Relaxed structures: C2/c ZrMo2O8(20-1) on R-3m CdCl2(0001)

1 cell of ZrMo2O8(20-1) on 4 of CdCl2(0001), with [112] along [1-210]; the film is strained by +1.6% and −2.2% in the plane and +0.1% along its normal. The learned potential PET-MAD placed the film on the substrate, for up to three pairs of terminations. DFT then relaxed up to 6 Å on each side of the interface, with the rest of the substrate held and the rest of the film rigid, and the same atoms of each slab alone.

The strained slab of C2/c ZrMo2O8(20-1) alone (14 Mo, 56 O and 7 Zr atoms), relaxed in r2SCAN+rVV10:
77
Lattice="7.6803 0 0 -3.8401 6.6513 0 0 0 33.6" pbc="T T F"
O -0.251 4.012 6.931
O 2.685 0.999 7.47
O 7.331 0.532 7.732
O -2.187 5.279 8.281
Mo 1.423 0.346 8.415
Mo -0.334 3.92 8.603
Zr 5.639 0.548 8.8
O 5.807 2.604 8.937
O 0.819 2.701 8.987
O 0.49 5.596 9.185
O 2.028 0.525 10.129
O 3.127 6.535 10.153
O 4.638 1.204 10.579
O 3.597 3.895 10.579
O -1.181 4.231 10.625
Mo 5.016 3.027 10.867
Zr -0.557 6.126 11.331
Mo 3.302 6.288 11.942
O 1.421 5.609 12.029
O -2.629 5.806 12.246
O -0.665 1.182 12.568
O 5.147 3.091 12.634
O 3.185 0.985 12.784
O 1.395 2.837 13.343
O -0.509 4.895 13.356
O 3.127 5.093 13.522
Mo 1.245 4.461 13.757
Zr -2.596 4.572 14.16
Mo 3.242 1.187 14.537
O -2.035 6.495 14.804
O 4.637 0.355 14.968
O 3.704 2.938 14.952
O -1.318 3.592 15.546
O 1.464 4.469 15.523
O 7.036 1.066 16.118
O 4.12 5.128 16.119
O 2.186 1.569 16.277
Mo 0.748 0.224 16.541
Zr 2.742 3.494 16.911
Mo -1.097 3.604 17.311
O 4.702 2.971 17.549
O 0.657 3.174 17.718
O -1.24 5.23 17.72
O 0.826 0.428 18.306
O 2.603 5.092 18.305
O 4.669 0.293 18.877
O 2.766 2.351 18.89
O -1.278 2.549 19.056
Mo 4.52 1.917 19.29
Zr 0.679 2.028 19.693
Mo 2.677 5.295 20.071
O 1.24 3.951 20.337
O 6.979 0.394 20.486
O 4.072 4.463 20.501
O 2.001 1.048 21.076
O 4.738 1.925 21.057
O -0.276 2.606 21.624
O -1.149 5.234 21.759
O 1.629 5.679 21.82
Mo 0.221 4.332 22.134
Zr 6.067 0.978 22.427
Mo 2.097 1.089 22.835
O 0.349 0.477 23.089
O 2.011 2.745 23.151
O 3.927 0.715 23.281
O 5.927 2.582 23.747
O 0.311 4.603 23.904
O 4.109 4.46 24.408
O 2.198 6.487 24.403
O 2.052 0.034 24.758
Mo 3.989 6.034 25.015
Zr 0.212 6.386 25.052
Mo 6.111 2.526 25.525
O -0.093 1.665 25.764
O 4.694 1.417 26.091
O -1.288 4.122 26.166
O 3.767 5.796 26.672
